Relaxed structures: Ia-3 Lu2O3(110) on F-43m ZnSe(110)

2 cells of Lu2O3(110) on 6 of ZnSe(110), with [001] along [1-1-1]; the film is strained by −4.5% and −4.5% in the plane and +4.4% along its normal. The learned potential PET-MAD placed the film on the substrate, for up to three pairs of terminations. DFT then relaxed up to 6 Å on each side of the interface, with the rest of the substrate held and the rest of the film rigid, and the same atoms of each slab alone.

The strained slab of Ia-3 Lu2O3(110) alone (80 Lu and 120 O atoms), relaxed in r2SCAN+rVV10:
200
Lattice="7.9828 5.6447 0 -7.9828 11.2894 0 0 0 30.72" pbc="T T F"
O 1.05 2.374 6.646
O 1.051 10.841 6.646
O 3.639 3.679 6.693
O -0.208 5.438 6.737
Lu 3.638 5.762 6.704
O -4.344 6.502 6.693
Lu -4.345 8.584 6.704
O -0.208 13.905 6.737
O 3.303 7.804 6.838
O -4.68 10.626 6.838
Lu -2.245 6.15 6.925
Lu -2.245 14.617 6.925
O 5.621 5.534 7.04
O -2.362 8.356 7.04
Lu 1.589 8.914 6.979
Lu -6.394 11.736 6.979
O -2.647 4.143 7.089
O -2.647 12.61 7.089
Lu -0.682 3.369 7.184
Lu -0.682 11.836 7.184
Lu 2.352 3.273 8.309
Lu 2.352 11.74 8.309
O 0.436 8.042 8.421
O -7.547 10.865 8.421
O 2.587 5.503 8.491
O -5.396 8.325 8.491
Lu 4.41 8.704 8.6
Lu -3.573 11.527 8.6
Lu 0.424 5.932 8.711
O 6.317 7.787 8.672
O 2.49 9.68 8.718
O -1.666 10.61 8.672
O -5.493 12.503 8.718
Lu 0.424 14.399 8.711
O 0.371 3.824 9.011
Lu 6.443 5.747 9.028
O -1.714 6.357 8.976
Lu -1.54 8.569 9.028
O 0.371 12.291 9.011
O -1.714 14.824 8.976
Lu 1.532 8.579 10.337
Lu -6.45 11.402 10.337
O 3.138 3.47 10.426
O -2.646 4.015 10.417
O 3.138 11.937 10.426
O -2.646 12.482 10.417
O 3.526 7.739 10.455
O -4.457 10.561 10.455
Lu -0.831 2.948 10.594
Lu 3.085 5.679 10.606
Lu -4.897 8.502 10.606
Lu -0.831 11.415 10.594
O 5.166 5.417 10.742
O 1.047 6.517 10.745
O -2.817 8.24 10.742
O 1.047 14.984 10.745
O -0.372 0.883 10.767
O -0.372 9.35 10.767
Lu -2.725 6.052 10.874
Lu -2.724 14.519 10.874
O 0.393 3.768 12.152
Lu 4.232 8.828 12.195
O 2.088 9.389 12.244
Lu -3.751 11.65 12.195
O -5.895 12.212 12.244
O 0.393 12.236 12.152
O -1.323 6.615 12.422
O -1.322 15.082 12.422
Lu 2.401 3.086 12.476
Lu 6.393 5.909 12.478
O 6.123 8.026 12.536
Lu -1.59 8.731 12.478
O -1.86 10.849 12.536
Lu 2.401 11.553 12.476
O 2.715 5.249 12.709
O -5.268 8.071 12.709
O -3.574 5.224 12.801
Lu 0.569 5.811 12.758
O -3.574 13.692 12.801
Lu 0.569 14.278 12.758
Lu -0.481 2.931 14.084
Lu -0.481 11.398 14.084
O -0.362 0.743 14.234
O 5.193 5.308 14.213
O -2.79 8.131 14.213
O 3.773 8.136 14.231
O -0.362 9.21 14.234
O -4.21 10.958 14.231
Lu -2.37 6.06 14.368
Lu 1.729 8.959 14.368
Lu -6.254 11.781 14.368
Lu -2.369 14.527 14.368
O 1.639 2.699 14.504
O -0.555 4.972 14.523
O 1.269 6.906 14.5
O -6.714 9.729 14.5
O 1.638 11.166 14.504
O -0.555 13.439 14.523
Lu 3.288 6.057 14.649
Lu -4.695 8.88 14.649
O -3.558 5.21 15.935
O -3.558 13.677 15.935
O -1.445 2.665 16.021
Lu 6.351 6.097 15.973
Lu -1.632 8.919 15.973
O -1.445 11.132 16.021
O 2.306 4.947 16.201
O 2.306 13.414 16.201
Lu 0.403 5.91 16.257
O -1.498 6.872 16.315
Lu 4.397 8.731 16.257
Lu -3.585 11.553 16.257
Lu 0.403 14.377 16.257
O -1.498 15.339 16.315
Lu 2.44 2.899 16.54
O 2.257 9.151 16.492
Lu 2.44 11.366 16.54
O -5.726 11.973 16.492
O 4.369 6.608 16.582
O -3.614 9.43 16.582
Lu -2.479 5.759 17.865
Lu -2.479 14.227 17.865
O -0.459 4.91 18.014
O 7.158 6.295 18.009
O 1.367 6.843 17.993
O -0.825 9.117 18.009
O -6.616 9.666 17.993
O -0.459 13.377 18.014
Lu -0.919 2.857 18.144
Lu 3.177 5.755 18.147
Lu -4.806 8.578 18.147
Lu -0.919 11.324 18.144
O 1.173 2.606 18.281
O 3.6 3.685 18.303
O -4.383 6.507 18.303
O 5.017 9.328 18.284
O 1.173 11.073 18.281
O -2.966 12.15 18.284
Lu 1.294 8.885 18.43
Lu -6.689 11.708 18.43
O 4.396 6.605 19.698
O -3.587 9.427 19.698
Lu 0.229 6.005 19.786
O -1.915 6.552 19.822
Lu 0.229 14.472 19.786
O -1.915 15.019 19.822
Lu 6.407 5.92 20.04
Lu -1.576 8.742 20.04
O 2.675 9.453 19.989
O -5.308 12.275 19.989
Lu 2.367 3.083 20.053
O 2.128 5.204 20.094
Lu 2.367 11.55 20.053
O 2.128 13.671 20.094
O -1.243 2.442 20.314
Lu 4.583 8.639 20.311
O -1.243 10.909 20.314
Lu -3.4 11.461 20.311
O 0.435 8.056 20.4
O -7.548 10.878 20.4
Lu 3.491 5.727 21.657
Lu -4.492 8.549 21.657
O 3.63 3.558 21.771
O -0.209 5.302 21.84
O -4.353 6.381 21.771
O -0.209 13.769 21.84
O 1.193 2.51 21.852
O 1.193 10.976 21.852
Lu -2.273 6.09 21.985
O 3.4 7.797 22.045
Lu 1.595 8.916 22.035
O -4.583 10.619 22.045
Lu -6.388 11.738 22.035
Lu -2.273 14.557 21.985
O -2.708 4.011 22.148
O 5.646 5.523 22.063
O -2.337 8.346 22.063
O -2.708 12.479 22.148
Lu -0.706 3.185 22.489
Lu -0.706 11.652 22.489
Lu 2.34 3.321 23.549
O 0.386 8.07 23.538
O -7.597 10.893 23.538
Lu 2.34 11.788 23.549
O 2.592 5.527 23.579
O -5.391 8.35 23.579
Lu 4.313 8.632 23.692
Lu -3.67 11.454 23.692
Lu 0.447 5.903 23.783
Lu 0.447 14.37 23.783
Lu 6.436 5.634 23.991
O 6.143 7.7 24.047
Lu -1.547 8.456 23.991
O 2.694 9.806 23.995
O -1.839 10.522 24.047
O -5.289 12.628 23.995
O -1.755 6.345 24.064
O -1.755 14.812 24.064
O 0.427 3.848 24.164
O 0.427 12.315 24.164

The interface (80 Lu, 120 O, 60 Se and 60 Zn atoms), relaxed in r2SCAN+rVV10:
320
Lattice="7.9828 5.6447 0 -7.9828 11.2894 0 0 0 51.2" pbc="T T F"
Se -0.003 4.356 6.612
Se 3.988 4.356 6.612
Se -3.995 10.001 6.612
Se -0.003 10.001 6.612
Se 3.988 10.001 6.612
Se -0.003 15.646 6.612
Zn -2 3.236 7.245
Zn 1.991 3.236 7.245
Zn -5.992 8.88 7.245
Zn -2 8.88 7.245
Zn 1.991 8.88 7.245
Zn -2 14.525 7.245
Zn 0.001 5.633 8.681
Zn 3.992 5.633 8.681
Zn -3.991 11.277 8.681
Zn 0.001 11.277 8.681
Zn 3.992 11.277 8.681
Zn 0.001 16.922 8.681
Se -1.996 7.052 8.783
Se 1.995 7.052 8.783
Se 5.987 7.052 8.783
Se -5.988 12.697 8.783
Se -1.996 12.697 8.783
Se 1.995 12.697 8.783
Se 0.001 4.252 10.737
Se 3.992 4.252 10.737
Se -3.991 9.897 10.737
Se 0 9.897 10.737
Se 3.992 9.897 10.737
Se 0.001 15.541 10.737
Zn -1.994 2.833 10.781
Zn 1.997 2.833 10.781
Zn -5.986 8.478 10.781
Zn -1.994 8.478 10.781
Zn 1.997 8.478 10.781
Zn -1.994 14.122 10.781
Zn 0 0 12.751
Se 1.996 1.411 12.751
Zn -3.991 5.645 12.751
Zn 0 5.645 12.751
Zn 3.991 5.645 12.751
Se -1.996 7.056 12.751
Se 1.996 7.056 12.751
Se 5.987 7.056 12.751
Zn -3.991 11.289 12.751
Zn 0 11.289 12.751
Se -1.996 12.701 12.751
Se 1.996 12.701 12.751
Zn -1.996 2.822 14.746
Zn 1.996 2.822 14.746
Se 0 4.234 14.746
Se 3.991 4.234 14.746
Zn -5.987 8.467 14.746
Zn -1.996 8.467 14.746
Zn 1.996 8.467 14.746
Se -3.991 9.878 14.746
Se 0 9.878 14.746
Se 3.991 9.878 14.746
Zn -1.996 14.112 14.746
Se 0 15.523 14.746
Zn 0 0 16.742
Se 1.996 1.411 16.742
Zn -3.991 5.645 16.742
Zn 0 5.645 16.742
Zn 3.991 5.645 16.742
Se -1.996 7.056 16.742
Se 1.996 7.056 16.742
Se 5.987 7.056 16.742
Zn -3.991 11.289 16.742
Zn 0 11.289 16.742
Se -1.996 12.701 16.742
Se 1.996 12.701 16.742
Zn -1.996 2.822 18.738
Zn 1.996 2.822 18.738
Se 0 4.234 18.738
Se 3.991 4.234 18.738
Zn -5.987 8.467 18.738
Zn -1.996 8.467 18.738
Zn 1.996 8.467 18.738
Se -3.991 9.878 18.738
Se 0 9.878 18.738
Se 3.991 9.878 18.738
Zn -1.996 14.112 18.738
Se 0 15.523 18.738
Zn -4.024 11.354 20.646
Zn -0.058 11.359 20.648
Zn 0.046 5.623 20.736
Se -1.992 6.983 20.66
Se 2.063 7.015 20.702
Se 1.987 12.673 20.681
Se 1.965 1.453 20.762
Se 6.002 7.048 20.763
Zn 3.987 11.25 20.766
Se -2.042 12.776 20.796
Zn -0.005 16.905 20.788
Zn 4.039 5.548 20.87
Se 0.004 9.705 22.427
Se -4.072 9.769 22.536
Zn -2.052 8.43 22.584
Zn 2.202 8.504 22.612
Zn 1.88 14.037 22.707
Zn -1.938 2.756 22.806
Zn 2.084 2.889 22.773
Se 0.045 4.282 22.801
Se 4.148 9.933 22.82
Se -0.047 15.504 22.828
Zn -2.118 14.194 22.87
Se 3.957 4.382 23.047
Zn -0.099 11.384 24.036
Zn -4.01 11.604 23.969
Zn 0.07 6.262 24.151
Se 1.946 12.423 24.49
Se -1.985 7.325 24.729
Se -5.994 12.672 24.718
Se 1.907 7.607 24.795
Se -1.992 12.571 24.8
Zn -3.812 5.772 24.863
Se 5.96 7.132 24.857
Zn -0.013 16.847 24.901
Zn 3.433 5.932 25.567
O -0.324 15.945 26.605
O -3.718 5.289 26.785
O 2.28 5.014 26.87
Lu 4.008 8.807 27.049
Lu -3.819 11.771 27.146
O 2.155 13.597 27.141
O -3.672 13.9 27.181
Lu 2.164 2.912 27.283
O 4.233 6.718 27.31
O -3.576 9.719 27.275
Lu 2.053 11.521 27.31
Lu 6.196 5.901 27.412
O -0.046 7.564 27.366
Lu -1.767 8.677 27.373
Lu 0.222 14.097 27.542
O 0.13 3.434 27.637
O 0.014 11.928 27.565
Lu 0.33 5.585 27.652
O 2.222 9.4 27.757
O -5.736 12.103 27.77
Lu -4.705 8.576 28.745
Lu 3.295 5.597 28.884
O -2.703 7.67 28.947
O 4.921 9.029 28.946
O 5.34 4.88 29.046
O 7.188 6.741 29.006
O -0.852 9.591 29.029
Lu -3.152 5.6 29.065
Lu 0.942 8.453 29.122
O -3.024 11.896 29.089
Lu -3.107 14.094 29.186
O 1.329 14.976 29.245
O 2.799 3.57 29.315
O -1.064 5.339 29.316
O 1.41 6.356 29.321
Lu -6.942 11.376 29.267
O 2.837 12.05 29.263
O -1.021 13.828 29.324
Lu -0.912 3.186 29.434
Lu -0.903 11.653 29.455
O 2.16 9.306 30.744
Lu 6.017 5.948 30.811
O 3.871 6.482 30.808
Lu -1.993 8.744 30.76
O -4.131 9.319 30.807
O -5.792 12.145 30.794
O 0.456 3.71 31.001
Lu 4.159 8.655 31.034
O 0.481 12.198 31.002
Lu 0.172 5.82 31.071
O -0.099 7.917 31.101
Lu -3.777 11.471 31.09
Lu 0.208 14.299 31.05
O -0.086 16.411 31.14
O -3.468 5.174 31.222
Lu 2.361 11.36 31.314
O -3.497 13.63 31.313
Lu 2.351 2.905 31.355
O 6.171 7.983 31.368
O -1.786 10.769 31.393
Lu 1.295 8.492 32.658
Lu -6.688 11.314 32.658
O -1.009 5.227 32.787
O 5.56 5.229 32.802
O 1.422 6.304 32.807
O -2.423 8.051 32.802
O -1.009 13.694 32.787
O 1.422 14.771 32.807
Lu -0.587 3.158 32.941
Lu 3.511 6.053 32.938
Lu -4.472 8.876 32.938
Lu -0.587 11.625 32.941
O 1.224 2.068 33.097
O 3.05 3.998 33.074
O 3.414 8.259 33.078
O 1.224 10.536 33.097
O -4.569 11.081 33.078
O 3.05 12.465 33.074
Lu -2.91 5.976 33.223
Lu -2.91 14.443 33.223
Lu 0.156 6.01 34.549
O 6.206 7.942 34.505
O -1.777 10.765 34.505
Lu 0.156 14.477 34.549
O 0.341 8.219 34.598
O -7.641 11.041 34.598
Lu 2.188 2.999 34.831
Lu 6.18 5.822 34.829
Lu -1.803 8.644 34.829
O 4.094 10.509 34.776
Lu 2.188 11.466 34.831
O -3.889 13.331 34.776
O 0.282 3.96 34.889
O 0.282 12.427 34.889
O 4.036 6.247 35.062
Lu 4.222 8.458 35.111
O -3.947 9.07 35.062
Lu -3.761 11.28 35.111
O -1.828 6.523 35.155
O -1.828 14.99 35.155
Lu -0.696 2.843 36.437
Lu -0.696 11.31 36.437
O 1.328 2.001 36.588
O 3.154 3.931 36.566
O 0.962 6.212 36.584
O 1.328 10.468 36.588
O 3.154 12.398 36.566
O 0.962 14.679 36.584
Lu -3.017 5.666 36.722
Lu 0.867 8.413 36.721
Lu -7.116 11.235 36.721
Lu -3.017 14.133 36.722
O 6.799 6.412 36.858
O 2.956 8.163 36.854
O -1.184 9.234 36.858
O 5.387 9.238 36.876
O -5.027 10.985 36.854
O -2.596 12.061 36.876
Lu 3.083 5.977 37.002
Lu -4.9 8.799 37.002
Lu 2.025 3.102 38.326
O -1.819 6.503 38.288
Lu 2.025 11.569 38.326
O -1.819 14.971 38.288
O -0.124 3.663 38.375
O -0.124 12.13 38.375
Lu 0.192 5.821 38.611
O 4.457 6.532 38.554
Lu 4.183 8.647 38.61
O -3.526 9.354 38.554
Lu -3.8 11.469 38.61
Lu 0.192 14.289 38.611
O 3.91 10.76 38.669
O -4.073 13.582 38.669
O 0.51 7.98 38.846
O -7.473 10.802 38.846
O 2.203 5.141 38.935
Lu 6.343 5.723 38.894
Lu -1.64 8.545 38.894
O 2.203 13.608 38.935
Lu -2.672 5.682 40.242
Lu -2.672 14.149 40.242
O 1.565 2.388 40.349
O 2.971 8.019 40.34
O -5.011 10.842 40.34
O 1.565 10.855 40.349
O 5.418 9.132 40.36
O -2.565 11.954 40.36
Lu -0.476 3.235 40.5
Lu 3.41 5.952 40.529
Lu -4.573 8.775 40.529
Lu -0.476 11.702 40.5
O 5.24 4.9 40.698
O -0.541 5.453 40.695
O 7.049 6.815 40.654
O -2.743 7.722 40.698
O -0.934 9.637 40.654
O -0.541 13.92 40.695
Lu 1.06 8.781 40.779
Lu -6.923 11.603 40.779
O 2.194 5.092 42.114
Lu 4.157 8.801 42.099
Lu -3.826 11.623 42.099
O 2.194 13.559 42.114
O -3.657 5.382 42.158
O -3.657 13.849 42.158
Lu 2.167 2.974 42.417
O 0.108 7.695 42.428
Lu 2.167 11.441 42.417
O 0.108 16.162 42.428
O 4.244 6.756 42.461
O -3.739 9.578 42.461
O -0.024 3.375 42.644
Lu 6.168 5.854 42.565
Lu -1.814 8.676 42.565
O -0.024 11.842 42.644
O 2.175 9.325 42.696
O -5.808 12.148 42.696
Lu 0.21 5.632 42.861
Lu 0.211 14.099 42.861
Lu 3.253 5.529 43.974
Lu -4.729 8.352 43.974
O 5.227 4.76 44.07
O -2.756 7.582 44.07
O 4.914 8.985 44.123
O -3.069 11.807 44.123
Lu -3.163 5.558 44.242
Lu 1.037 8.476 44.184
Lu -6.946 11.299 44.184
Lu -3.162 14.025 44.242
O -0.702 1.07 44.376
O 2.76 3.454 44.411
O -0.702 9.537 44.376
O 2.76 11.921 44.411
Lu -1.067 3.12 44.459
O -1.061 5.207 44.499
O 1.532 6.539 44.536
O -6.451 9.361 44.536
Lu -1.067 11.587 44.459
O -1.061 13.674 44.499

The strained slab of Ia-3 Lu2O3(110) alone (80 Lu and 120 O atoms), relaxed in r2SCAN+rVV10:
200
Lattice="7.9828 5.6447 0 -7.9828 11.2894 0 0 0 30.72" pbc="T T F"
O 2.215 5.046 6.642
O 2.214 13.512 6.642
O -3.648 5.358 6.727
O -3.647 13.825 6.728
O 4.437 6.856 6.816
O -0.091 7.546 6.805
Lu 4.124 8.909 6.811
O -3.545 9.678 6.816
Lu -3.859 11.732 6.811
O -0.091 16.013 6.805
Lu 2.172 3.007 7.017
Lu 2.172 11.474 7.017
Lu 6.256 5.876 7.088
Lu -1.727 8.699 7.088
O 0.059 3.39 7.21
Lu 0.303 5.582 7.249
O 0.059 11.857 7.21
Lu 0.303 14.049 7.249
O 2.216 9.311 7.29
O -5.767 12.133 7.29
Lu 3.318 5.705 8.334
Lu -4.665 8.527 8.334
O 5.32 4.883 8.641
O -2.663 7.705 8.64
O 7.174 6.752 8.692
O 4.944 9.051 8.701
O -0.809 9.574 8.693
O -3.039 11.874 8.701
Lu -3.091 5.633 8.789
Lu 0.986 8.448 8.753
Lu -6.997 11.27 8.753
Lu -3.091 14.1 8.79
O 2.843 3.603 8.937
O 1.417 6.395 8.921
O 2.843 12.07 8.937
O 1.417 14.862 8.921
O -1.018 5.334 8.978
O -1.018 13.801 8.978
Lu -0.896 3.177 9.095
Lu -0.896 11.644 9.096
Lu 6.012 5.932 10.434
O 3.872 6.482 10.431
Lu -1.971 8.755 10.434
O -4.111 9.304 10.431
O 2.168 9.3 10.352
O -5.814 12.123 10.352
O 0.481 3.703 10.64
O 0.481 12.17 10.64
Lu 0.226 5.813 10.696
O -0.078 7.91 10.741
Lu 4.176 8.636 10.701
Lu -3.808 11.459 10.701
Lu 0.226 14.28 10.696
O -0.078 16.377 10.74
O -3.482 5.156 10.919
O -3.482 13.623 10.92
Lu 2.365 2.881 10.964
O 6.186 7.963 11.025
O -1.796 10.785 11.025
Lu 2.365 11.348 10.964
Lu 1.303 8.481 12.29
Lu -6.68 11.304 12.29
O -1.001 5.216 12.418
O 5.568 5.219 12.434
O 1.431 6.294 12.439
O -2.415 8.041 12.434
O -1.001 13.684 12.418
O 1.431 14.761 12.439
Lu -0.579 3.147 12.572
Lu 3.519 6.043 12.569
Lu -4.464 8.865 12.569
Lu -0.579 11.614 12.572
O 1.232 2.058 12.728
O 3.059 3.987 12.706
O 3.422 8.248 12.709
O 1.232 10.525 12.728
O -4.561 11.071 12.709
O 3.059 12.455 12.706
Lu -2.902 5.966 12.855
Lu -2.902 14.433 12.855
O 6.214 7.932 14.137
O -1.769 10.754 14.137
Lu 0.165 5.999 14.18
O 0.35 8.208 14.23
O -7.633 11.031 14.23
Lu 0.165 14.466 14.18
O 4.102 10.499 14.407
O -3.881 13.321 14.407
Lu 2.196 2.989 14.463
O 0.29 3.949 14.521
Lu 6.188 5.812 14.461
Lu -1.795 8.634 14.461
Lu 2.196 11.456 14.463
O 0.29 12.416 14.521
O 4.044 6.237 14.694
Lu 4.23 8.447 14.743
O -3.939 9.059 14.694
Lu -3.753 11.27 14.743
O -1.819 6.513 14.786
O -1.819 14.98 14.786
Lu -0.688 2.833 16.069
Lu -0.688 11.3 16.069
O 1.336 1.991 16.219
O 3.163 3.921 16.198
O 0.97 6.202 16.216
O 1.336 10.458 16.219
O 3.163 12.387 16.198
O 0.97 14.669 16.216
Lu -3.009 5.656 16.353
Lu 0.875 8.403 16.353
Lu -7.108 11.225 16.353
Lu -3.009 14.123 16.353
O 6.807 6.402 16.489
O 2.964 8.153 16.485
O -1.176 9.224 16.489
O 5.395 9.228 16.508
O -5.019 10.975 16.485
O -2.587 12.05 16.508
Lu 3.091 5.966 16.634
Lu -4.892 8.789 16.634
O -1.811 6.493 17.92
O -1.811 14.96 17.92
Lu 2.033 3.091 17.958
O -0.116 3.652 18.006
Lu 2.033 11.558 17.958
O -0.116 12.12 18.006
Lu 0.201 5.811 18.242
O 4.465 6.522 18.186
Lu 4.192 8.637 18.242
O -3.518 9.344 18.186
Lu -3.791 11.459 18.242
Lu 0.201 14.278 18.242
O 3.918 10.75 18.3
O -4.065 13.572 18.3
Lu 6.351 5.712 18.526
O 0.518 7.969 18.477
Lu -1.631 8.535 18.526
O -7.465 10.792 18.477
O 2.212 5.131 18.567
O 2.212 13.598 18.567
Lu -2.664 5.671 19.873
Lu -2.664 14.139 19.873
O 1.573 2.378 19.981
O 2.98 8.009 19.971
O 5.426 9.122 19.991
O -5.003 10.831 19.971
O 1.573 10.845 19.981
O -2.557 11.944 19.991
Lu -0.468 3.225 20.131
Lu -0.468 11.692 20.131
Lu 3.418 5.942 20.161
Lu -4.565 8.764 20.161
O 5.249 4.89 20.329
O -0.533 5.442 20.327
O 7.057 6.804 20.285
O -2.734 7.712 20.329
O -0.926 9.627 20.285
O -0.533 13.909 20.327
Lu 1.068 8.771 20.411
Lu -6.915 11.593 20.411
O 2.202 5.082 21.746
Lu 4.165 8.791 21.731
Lu -3.817 11.613 21.731
O 2.202 13.549 21.746
O -3.649 5.371 21.789
O -3.649 13.838 21.789
Lu 2.175 2.964 22.048
Lu 2.175 11.431 22.048
O 4.252 6.745 22.092
O 0.116 7.685 22.059
O -3.731 9.568 22.092
O 0.116 16.152 22.059
Lu 6.177 5.844 22.196
Lu -1.806 8.666 22.196
O -0.016 3.365 22.275
O 2.184 9.315 22.328
O -0.016 11.832 22.275
O -5.799 12.137 22.328
Lu 0.219 5.622 22.492
Lu 0.219 14.089 22.492
Lu 3.262 5.519 23.605
Lu -4.721 8.341 23.605
O 5.235 4.75 23.702
O -2.748 7.572 23.702
Lu 1.045 8.466 23.815
O 4.922 8.975 23.754
Lu -6.938 11.289 23.815
O -3.061 11.797 23.754
Lu -3.154 5.547 23.873
Lu -3.154 14.014 23.873
O -0.694 1.06 24.007
O 2.768 3.443 24.043
O -0.694 9.527 24.007
O 2.768 11.91 24.043
Lu -1.059 3.109 24.09
O -1.053 5.197 24.13
Lu -1.059 11.576 24.09
O -1.053 13.664 24.13
O 1.54 6.528 24.167
O -6.443 9.351 24.167
